Relaxed structures: P21/c La2SiO5(010) on I-42d AgInTe2(001)

2 cells of La2SiO5(010) on 3 of AgInTe2(001), with [100] along [110]; the film is strained by +3.8% and −1.1% in the plane and −1.8% along its normal. The learned potential PET-MAD placed the film on the substrate, for up to three pairs of terminations. DFT then relaxed up to 6 Å on each side of the interface, with the rest of the substrate held and the rest of the film rigid, and the same atoms of each slab alone.

The interface (21 Ag, 21 In, 40 La, 100 O, 20 Si and 42 Te atoms), relaxed in r2SCAN+rVV10:
244
Lattice="6.4964 6.4964 0 -12.9928 6.4964 0 0 0 56" pbc="T T F"
Te -8.398 5.431 7.382
Te -1.902 5.431 7.382
Te 4.595 5.431 7.382
Ag -2.347 3.596 9.245
Ag -8.843 10.092 9.245
Ag -2.347 10.092 9.245
In -7.005 6.089 9.543
In -0.509 6.089 9.543
In 5.988 6.089 9.543
Te -4.85 4.731 10.686
Te 1.646 4.731 10.686
Te -4.85 11.228 10.686
Te -1.735 1.645 11.005
Te -8.231 8.142 11.005
Te -1.735 8.142 11.005
Ag -9.93 6.338 12.444
Ag -3.434 6.338 12.444
Ag 3.062 6.338 12.444
In -6.45 3.262 12.475
In 0.046 3.262 12.475
In -6.45 9.759 12.475
Te -8.12 4.9 14.039
Te -1.624 4.9 14.039
Te 4.872 4.9 14.039
Te -11.369 8.093 14.039
Te -4.872 8.093 14.039
Te 1.624 8.093 14.039
Ag 0 0 15.625
In -3.248 3.248 15.625
In 3.248 3.248 15.625
Ag -6.496 6.496 15.625
Ag 0 6.496 15.625
In -3.248 9.745 15.625
Te -1.596 1.624 17.212
Te -4.9 4.872 17.212
Te 1.596 4.872 17.212
Te -8.093 8.12 17.212
Te -1.596 8.12 17.212
Te -4.9 11.369 17.212
Ag -6.496 3.248 18.798
Ag 0 3.248 18.798
In -9.745 6.496 18.798
In -3.248 6.496 18.798
In 3.248 6.496 18.798
Ag -6.496 9.745 18.798
Te 1.624 1.652 20.384
Te -8.12 4.845 20.384
Te -1.624 4.845 20.384
Te -4.872 8.148 20.384
Te 1.624 8.148 20.384
Te -8.12 11.341 20.384
In 0 0 21.971
Ag -3.248 3.248 21.971
Ag 3.248 3.248 21.971
In -6.496 6.496 21.971
In 0 6.496 21.971
Ag -3.248 9.745 21.971
Te -1.652 1.624 23.557
Te -4.845 4.872 23.557
Te 1.652 4.872 23.557
Te -8.148 8.12 23.557
Te -1.652 8.12 23.557
Te -4.845 11.369 23.557
In -6.401 9.593 25.011
Ag -2.899 6.139 25.195
Ag -9.885 6.63 25.22
Ag 3.09 6.67 25.177
In 0.068 9.667 25.163
In -0.084 3.276 25.272
Te -7.922 11.284 26.515
Te -7.728 5.282 26.615
Te -4.481 8.268 26.56
Te 2.053 2.348 26.774
Ag -12.515 6.677 26.753
Te 1.355 7.928 26.995
Te -1.682 4.688 27.238
In -3.73 10.877 27.157
Ag 2.235 5.152 27.509
Ag -6.127 7.151 28.375
In -3.838 3.343 28.659
In -7.148 10.544 29.29
Te -4.895 12.158 29.254
Te -5.616 5.04 29.938
Te 3.678 5.545 29.863
O -6.735 8.738 30.237
O -3.355 2.255 30.381
O -8.821 7.279 31.23
O 0.95 7.311 31.248
O 1.002 2.502 31.337
La -8.851 4.814 31.325
La 0.837 4.839 31.307
O -2.195 9.005 31.274
La -4.203 8.029 31.442
La -1.03 1.591 31.475
Si -7.543 8.192 31.574
Si 2.222 8.228 31.629
O -1.388 3.914 31.735
O -4.606 10.274 31.929
O -6.426 12.316 32.029
O -3.058 6.032 32.132
O -6.434 7.39 32.465
O -4.876 2.895 32.643
O 3.289 7.444 32.601
O -8.092 9.392 32.571
Si -1.988 5.005 32.796
Si -5.275 11.46 32.833
La -10.394 8.411 32.918
La -0.644 8.392 32.92
O -7.439 4.441 33.078
O 2.28 4.449 33.052
O -10.433 5.883 33.148
O -0.607 5.836 33.17
La -5.154 5.252 33.376
La 4.549 5.259 33.378
O -1.024 1.124 33.972
O -4.352 7.625 34.001
O -2.681 4.346 34.107
O -5.961 10.899 34.191
La -3.591 2.068 34.799
La -6.812 8.556 34.756
O -2.257 9.08 34.85
O 1.009 2.599 34.879
La -8.833 5.212 34.928
La 0.928 5.205 34.94
O -9.034 7.691 34.914
O 0.693 7.695 34.939
Si -0.312 1.73 35.287
O -6.559 6.174 35.345
Si -3.574 8.22 35.284
O 3.192 6.182 35.352
O -4.869 4.226 35.607
O -8.141 10.706 35.599
O -1.451 2.547 36.148
O -4.699 9.043 36.148
O 0.271 0.64 36.387
Si -5.964 5.106 36.445
Si 3.78 5.106 36.445
O -2.978 7.137 36.387
O -7.255 4.176 36.837
O 2.489 4.176 36.837
O -10.253 5.619 36.772
O -0.509 5.619 36.772
La -10.472 8.086 36.798
La -0.728 8.086 36.798
La -2.731 4.731 36.973
La -5.979 11.228 36.973
O -3.656 2.514 37.666
O -5.282 5.761 37.748
O 4.462 5.761 37.748
O -6.904 9.011 37.666
La -1.107 1.483 38.438
La -4.355 7.98 38.438
O 1.114 2.371 38.64
La -8.848 4.84 38.614
La 0.897 4.84 38.614
O -8.877 7.424 38.572
O 0.868 7.424 38.572
O -2.134 8.868 38.64
O -1.356 3.887 39.025
Si -7.588 8.354 38.967
Si 2.157 8.354 38.967
O -4.604 10.383 39.025
O -3.073 5.798 39.263
O -6.321 12.294 39.263
O -6.476 7.517 39.835
O 3.269 7.517 39.835
O -4.952 2.926 40.069
Si -1.962 4.958 40.128
O -8.2 9.422 40.069
Si -5.21 11.454 40.128
O -7.42 4.444 40.455
O 2.325 4.444 40.455
O -10.414 5.884 40.521
O -0.669 5.884 40.521
La -10.45 8.472 40.478
La -0.705 8.472 40.478
La -5.195 5.33 40.659
La 4.55 5.33 40.659
O -1.023 1.051 41.349
O -4.271 7.547 41.349
O -2.646 4.304 41.43
O -5.894 10.8 41.43
La -3.573 2.082 42.122
La -6.821 8.579 42.122
O 0.954 2.635 42.257
La -8.825 5.223 42.299
La 0.92 5.223 42.299
O -9.045 7.689 42.324
O 0.7 7.689 42.324
O -2.294 9.132 42.257
Si -0.338 1.708 42.65
Si -3.586 8.204 42.65
O -6.574 6.176 42.71
O 3.17 6.175 42.71
O -4.854 4.266 42.946
O -8.102 10.763 42.946
O -1.429 2.589 43.488
O -4.678 9.085 43.488
O 0.263 0.649 43.739
O -2.986 7.145 43.739
Si -5.991 5.08 43.805
Si 3.754 5.08 43.805
O -7.305 4.215 44.231
O 2.44 4.215 44.231
O -10.241 5.612 44.179
O -0.497 5.612 44.179
La -10.451 8.077 44.174
La -0.706 8.077 44.174
La -2.715 4.769 44.326
La -5.963 11.265 44.326
O -3.608 2.465 45.019
O -6.856 8.961 45.019
O -5.237 5.684 45.094
O 4.508 5.684 45.094
La -1.133 1.576 45.698
La -4.381 8.072 45.698
O -8.855 7.406 45.971
O 0.89 7.406 45.971
O 1.172 2.357 46.104
O -2.076 8.853 46.104
La -8.916 4.893 46.242
La 0.829 4.893 46.242
O -3.026 6.054 46.423
Si -7.498 8.288 46.351
Si 2.246 8.288 46.351
O -6.275 12.55 46.423
O -1.476 3.965 46.536
O -4.724 10.461 46.536
O -6.333 7.394 47.065
O 3.411 7.394 47.065
O -4.958 2.864 47.359
O -8.207 9.361 47.359
Si -2.095 5.191 47.501
Si -5.343 11.687 47.501
La -5.228 5.182 47.589
La 4.516 5.182 47.589
La -10.375 8.455 47.803
La -0.631 8.455 47.803
O -7.339 4.25 47.861
O 2.405 4.25 47.861
O -10.512 6.047 47.889
O -0.767 6.047 47.889
O -3.151 4.843 48.645
O -6.399 11.339 48.645

The strained slab of P21/c La2SiO5(010) alone (40 La, 100 O and 20 Si atoms), relaxed in r2SCAN+rVV10:
160
Lattice="6.4964 6.4964 0 -12.9928 6.4964 0 0 0 32" pbc="T T F"
O -3.142 1.948 6.888
O -6.39 8.444 6.888
O -8.779 7.251 7.65
O 0.966 7.251 7.65
O 1.034 2.548 7.699
O -2.215 9.044 7.699
La -8.924 4.847 7.772
La 0.821 4.847 7.773
La -1.068 1.62 7.947
La -4.316 8.117 7.947
Si -7.446 8.103 8.039
Si 2.299 8.103 8.039
O -1.339 3.943 8.202
O -4.587 10.44 8.201
O -3.219 5.899 8.471
O -6.467 12.396 8.471
O -4.812 2.841 9.001
O -8.061 9.337 9
O -6.516 7.238 9.115
O 3.229 7.238 9.115
Si -2.051 5.022 9.205
Si -5.299 11.518 9.205
La -10.362 8.419 9.312
La -0.617 8.419 9.312
O -7.437 4.431 9.442
O 2.308 4.431 9.442
O -10.449 5.913 9.59
O -0.704 5.913 9.59
La -5.152 5.232 9.863
La 4.593 5.232 9.863
O -1.063 1.131 10.445
O -4.311 7.627 10.445
O -2.699 4.358 10.539
O -5.947 10.854 10.538
La -3.574 2.035 11.216
La -6.822 8.532 11.216
O 1.003 2.602 11.307
O -2.245 9.099 11.307
La -8.832 5.226 11.372
La 0.912 5.226 11.372
O -9.047 7.684 11.374
O 0.698 7.684 11.374
Si -0.307 1.731 11.74
Si -3.556 8.227 11.74
O -6.561 6.161 11.804
O 3.184 6.161 11.804
O -4.866 4.218 12.059
O -8.114 10.715 12.059
O -1.446 2.542 12.601
O -4.694 9.039 12.601
O 0.276 0.635 12.839
O -2.972 7.132 12.839
Si -5.959 5.101 12.898
Si 3.786 5.101 12.898
O -10.248 5.614 13.225
O -0.503 5.614 13.225
O -7.25 4.172 13.29
O 2.495 4.172 13.29
La -10.467 8.081 13.25
La -0.722 8.081 13.25
La -2.726 4.727 13.426
La -5.974 11.223 13.426
O -3.65 2.51 14.118
O -6.898 9.006 14.118
O -5.277 5.756 14.201
O 4.468 5.756 14.201
La -1.102 1.478 14.89
La -4.35 7.975 14.89
O -8.871 7.419 15.025
O 0.874 7.419 15.025
O 1.119 2.367 15.092
La -8.842 4.835 15.067
La 0.902 4.835 15.067
O -2.129 8.863 15.092
Si -7.582 8.349 15.42
Si 2.162 8.349 15.42
O -1.351 3.882 15.478
O -4.599 10.379 15.478
O -3.068 5.793 15.715
O -6.316 12.29 15.715
O -6.47 7.512 16.288
O 3.274 7.512 16.288
O -4.947 2.921 16.522
O -8.195 9.417 16.522
Si -1.956 4.953 16.581
Si -5.204 11.449 16.581
O -7.414 4.439 16.908
O 2.331 4.439 16.908
La -10.444 8.468 16.931
La -0.7 8.468 16.931
O -10.408 5.879 16.974
O -0.664 5.879 16.974
La -5.189 5.325 17.111
La 4.555 5.325 17.111
O -1.017 1.046 17.802
O -4.266 7.542 17.802
O -2.641 4.299 17.883
O -5.889 10.796 17.883
La -3.567 2.077 18.575
La -6.815 8.574 18.575
O 0.959 2.631 18.71
O -2.289 9.127 18.71
La -8.819 5.219 18.752
La 0.925 5.219 18.752
O -9.039 7.684 18.777
O 0.705 7.684 18.777
Si -0.333 1.703 19.103
Si -3.581 8.199 19.103
O -6.569 6.171 19.163
O 3.176 6.171 19.163
O -4.848 4.261 19.399
O -8.096 10.758 19.399
O -1.424 2.584 19.941
O -4.672 9.08 19.941
O 0.268 0.644 20.192
O -2.98 7.14 20.192
Si -5.985 5.075 20.258
Si 3.76 5.075 20.258
O -10.236 5.607 20.632
O -0.491 5.607 20.632
La -10.445 8.072 20.627
La -0.7 8.072 20.627
O -7.299 4.211 20.683
O 2.445 4.211 20.683
La -2.709 4.764 20.779
La -5.957 11.261 20.779
O -3.602 2.46 21.472
O -5.232 5.679 21.547
O 4.513 5.679 21.547
O -6.851 8.957 21.472
La -1.128 1.571 22.151
La -4.376 8.067 22.151
O -8.849 7.401 22.424
O 0.895 7.401 22.424
O 1.178 2.352 22.557
O -2.07 8.848 22.557
La -8.911 4.888 22.695
La 0.834 4.888 22.695
Si -7.493 8.284 22.803
Si 2.252 8.284 22.803
O -3.021 6.049 22.876
O -6.269 12.545 22.876
O -1.47 3.96 22.989
O -4.718 10.456 22.989
O -6.328 7.389 23.518
O 3.417 7.389 23.518
O -4.953 2.859 23.812
O -8.201 9.356 23.812
La -5.223 5.177 24.041
Si -2.089 5.186 23.954
La 4.522 5.177 24.041
Si -5.338 11.682 23.954
O -7.334 4.245 24.314
O 2.411 4.245 24.314
O -10.507 6.042 24.341
O -0.762 6.042 24.341
La -10.37 8.45 24.256
La -0.625 8.45 24.256
O -3.145 4.838 25.098
O -6.394 11.335 25.098
